Relaxed point defects in SiB3 (Imma)

Each is one defect in a periodic cell, named by the atoms that it adds and removes. Nearby atoms may have rearranged, and its site needn't be the most stable one. Unless it was free, the lattice is the bulk crystal's, which may come from another functional.

One interstitial Cl atom (B96ClSi32, charge -1), relaxed in r2SCAN:
129
Lattice="8.3643 0 6.2055 -8.3643 0 6.2055 0 -12.5546 0" pbc="T T T"
Si 0.008 -10.599 0.012
Si -0.002 -8.237 0.011
B -0.066 -5.476 1.639
B -0.07 -0.803 1.64
B -0.011 -11.579 1.713
B -0.01 -7.255 1.712
B -1.484 -12.469 2.142
B 1.44 -12.538 2.111
B -1.482 -6.364 2.139
B 1.442 -6.297 2.113
Si 1.626 -3.14 2.544
Si -1.945 -3.139 2.709
B 0.808 -4.872 2.98
B 0.809 -1.407 2.978
B 0.947 -11.151 3.118
B -0.917 -11.118 3.135
Si -4.163 -10.603 3.1
Si -4.168 -8.232 3.1
B -0.918 -7.715 3.132
B 0.945 -7.682 3.12
B -0.975 -4.911 3.059
Si -4.147 -4.341 3.137
Si -4.158 -1.938 3.138
B -0.977 -1.369 3.062
Si -1.922 -9.416 3.537
Si 1.951 -9.417 3.494
B 1.463 -6.212 4.041
B 1.465 -0.068 4.04
B -1.461 -12.552 4.078
B -1.462 -6.28 4.075
B 0.021 -11.697 4.521
B 0.018 -7.138 4.521
B -0.014 -5.332 4.47
Cl 2.332 -3.136 4.527
B -0.012 -0.947 4.47
B -4.164 -11.679 4.797
B 4.2 -11.696 4.789
B -4.168 -7.155 4.797
B 4.195 -7.138 4.788
B -4.155 -5.352 4.83
B 4.236 -5.336 4.821
B -4.152 -0.927 4.831
B 4.238 -0.942 4.823
B 2.742 -6.213 5.234
B 2.744 -0.064 5.233
B -5.623 -6.257 5.254
B -2.704 -6.277 5.254
B 5.668 -6.28 5.253
B -5.621 -0.021 5.252
B -2.702 -0.004 5.257
B 5.67 -0.002 5.257
Si -6.101 -9.416 5.821
Si -2.229 -9.417 5.834
Si 2.257 -9.416 5.797
Si 6.12 -9.417 5.787
B 3.254 -11.15 6.177
B -5.097 -11.144 6.201
B -3.241 -11.134 6.202
B 5.117 -11.122 6.189
Si 0.035 -10.614 6.22
Si 0.025 -8.221 6.22
B -5.099 -7.691 6.203
B -3.242 -7.699 6.201
B 3.253 -7.685 6.179
B 5.115 -7.711 6.185
B -5.078 -4.869 6.233
B -3.228 -4.871 6.232
B 5.139 -4.889 6.248
Si 0.002 -4.321 6.202
Si -0.009 -1.958 6.203
B -5.078 -1.412 6.232
B -3.229 -1.406 6.234
B 3.316 -4.879 6.31
B 3.314 -1.4 6.309
B 5.137 -1.389 6.252
Si -6.083 -3.14 6.535
Si -2.224 -3.141 6.618
Si 6.12 -3.141 6.613
Si 2.328 -3.139 6.778
B -5.633 -12.546 7.176
B -2.697 -12.524 7.175
B 2.75 -12.518 7.193
B 5.654 -12.485 7.181
B 5.656 -6.351 7.177
B -5.632 -6.287 7.177
B -2.696 -6.312 7.172
B 2.752 -6.314 7.195
B -4.17 -11.625 7.605
B 4.196 -11.577 7.597
B 4.197 -7.257 7.596
B -4.169 -7.209 7.605
B -4.145 -5.409 7.642
B -4.148 -0.87 7.643
B 4.226 -5.458 7.661
B 4.221 -0.821 7.662
B 0.03 -11.612 7.925
B 0.032 -7.222 7.924
B 0.033 -5.423 7.885
B 0.031 -0.857 7.886
B -1.435 -12.524 8.346
B -1.434 -6.309 8.343
B 1.492 -12.525 8.358
B 1.493 -6.309 8.359
Si -1.828 -3.138 8.897
Si 1.959 -3.14 9.059
B -0.904 -11.135 9.328
B 0.957 -11.134 9.334
Si -4.166 -10.614 9.299
Si -4.177 -8.22 9.299
B -0.905 -7.7 9.325
B 0.956 -7.698 9.335
B -0.883 -4.875 9.286
B 0.955 -4.883 9.307
Si -4.01 -4.293 9.303
Si -4.017 -1.986 9.304
B -0.883 -1.406 9.289
B 0.956 -1.394 9.305
Si -1.922 -9.416 9.697
Si 1.957 -9.418 9.725
B -1.44 -6.272 10.275
B 1.485 -6.267 10.286
B -1.438 -0.007 10.278
B 1.487 -0.014 10.284
B 0.022 -11.674 10.732
B 0.018 -7.16 10.731
B 0.015 -5.36 10.698
B 0.018 -0.919 10.698
Si -0.016 -4.338 12.381
Si -0.027 -1.941 12.382

One interstitial Cl atom (B96ClSi32, charge +1), loosely relaxed in r2SCAN:
129
Lattice="8.3643 0 6.2055 -8.3643 0 6.2055 0 -12.5546 0" pbc="T T T"
Si 0.005 -10.603 0.02
Si -0.007 -8.234 0.021
B -0.03 -11.593 1.717
B -0.028 -7.243 1.718
B -0.083 -5.461 1.662
B -0.087 -0.819 1.661
B 1.422 -12.544 2.124
B 1.424 -6.293 2.127
B -1.505 -12.478 2.164
B -1.504 -6.356 2.162
Si 1.43 -3.141 2.48
Si -1.978 -3.14 2.722
B 0.789 -4.876 3.034
B 0.789 -1.405 3.031
B -0.934 -11.118 3.137
B 0.927 -11.148 3.115
B -0.935 -7.718 3.136
B 0.925 -7.687 3.118
B -1.003 -4.912 3.083
Si -4.181 -4.343 3.129
Si -4.192 -1.938 3.128
B -1.004 -1.371 3.084
Si -1.95 -9.417 3.523
Si 1.928 -9.419 3.498
Cl 3.09 -3.142 3.772
B 1.457 -6.229 4.04
B 1.459 -0.054 4.037
B -1.483 -12.542 4.082
B -1.485 -6.293 4.081
B 0.007 -11.689 4.526
B 0.003 -7.146 4.527
B -0.036 -5.352 4.484
B -0.035 -0.929 4.482
B -4.192 -11.679 4.798
B 4.211 -11.637 4.815
B -4.195 -7.156 4.8
B 4.207 -7.2 4.815
B -4.181 -5.35 4.827
B -4.18 -0.931 4.827
B 4.284 -5.442 4.853
B 4.286 -0.84 4.853
B -2.729 -6.284 5.249
B 2.741 -6.249 5.214
B 2.743 -0.031 5.211
B -2.727 -12.553 5.251
B 5.69 -12.502 5.315
B -5.648 -6.253 5.258
B 5.689 -6.336 5.313
B -5.646 -0.026 5.255
Si -6.126 -9.417 5.818
Si -2.254 -9.418 5.82
Si 2.233 -9.417 5.8
Si 6.128 -9.418 5.826
B -5.125 -11.141 6.2
B -3.269 -11.127 6.199
B 3.239 -11.132 6.19
B 5.108 -11.098 6.235
Si 0.012 -10.609 6.22
Si 0.003 -8.228 6.221
B -5.126 -7.695 6.202
B -3.271 -7.709 6.198
B 3.238 -7.705 6.193
B 5.106 -7.737 6.233
B -5.103 -4.865 6.24
B -3.244 -4.878 6.222
B 3.293 -4.88 6.225
Si 0.01 -4.333 6.18
Si 8.311 -4.345 6.177
Si -0.001 -1.946 6.18
Si 8.298 -1.933 6.177
B -5.105 -1.417 6.237
B -3.246 -1.403 6.223
B 3.292 -1.403 6.222
B 5.143 -4.906 6.255
B 5.142 -1.374 6.256
Si -6.136 -3.141 6.512
Si -2.24 -3.141 6.577
Si 2.293 -3.14 6.647
Si 6.105 -3.141 6.621
B -5.662 -12.541 7.179
B -2.718 -12.513 7.161
B 2.719 -12.533 7.158
B 5.631 -12.484 7.209
B 5.632 -6.354 7.208
B -5.661 -6.293 7.181
B -2.717 -6.324 7.16
B 2.72 -6.302 7.162
B -4.196 -11.61 7.603
B 4.157 -11.596 7.609
B -4.195 -7.225 7.604
B 4.158 -7.24 7.61
B -4.17 -5.433 7.619
B 4.184 -5.431 7.64
B -4.174 -0.849 7.618
B 4.18 -0.85 7.639
B 0.009 -11.61 7.919
B 0.01 -7.226 7.92
B 0.007 -5.418 7.881
B 0.004 -0.862 7.88
B -1.459 -12.512 8.342
B 1.467 -12.535 8.336
B -1.458 -6.322 8.34
B 1.467 -6.302 8.339
Si -1.872 -3.139 8.877
Si 1.942 -3.141 8.939
B -0.912 -11.128 9.33
B 0.943 -11.139 9.323
Si -4.172 -10.6 9.302
Si 4.163 -10.606 9.31
Si -4.183 -8.237 9.302
Si 4.158 -8.231 9.311
B -0.914 -7.709 9.329
B 0.941 -7.695 9.327
B -0.907 -4.898 9.293
B 0.938 -4.872 9.293
Si -3.728 -4.598 9.348
Si -3.737 -1.68 9.349
B -0.906 -1.383 9.294
B 0.939 -1.407 9.29
Si -1.925 -9.417 9.723
Si 1.937 -9.419 9.719
B -1.444 -12.54 10.299
B -1.446 -6.294 10.298
B 1.471 -6.258 10.279
B 1.474 -0.024 10.276
B 0.025 -11.672 10.731
B 0.021 -7.163 10.732
B 0.004 -5.357 10.696
B 0.007 -0.924 10.695
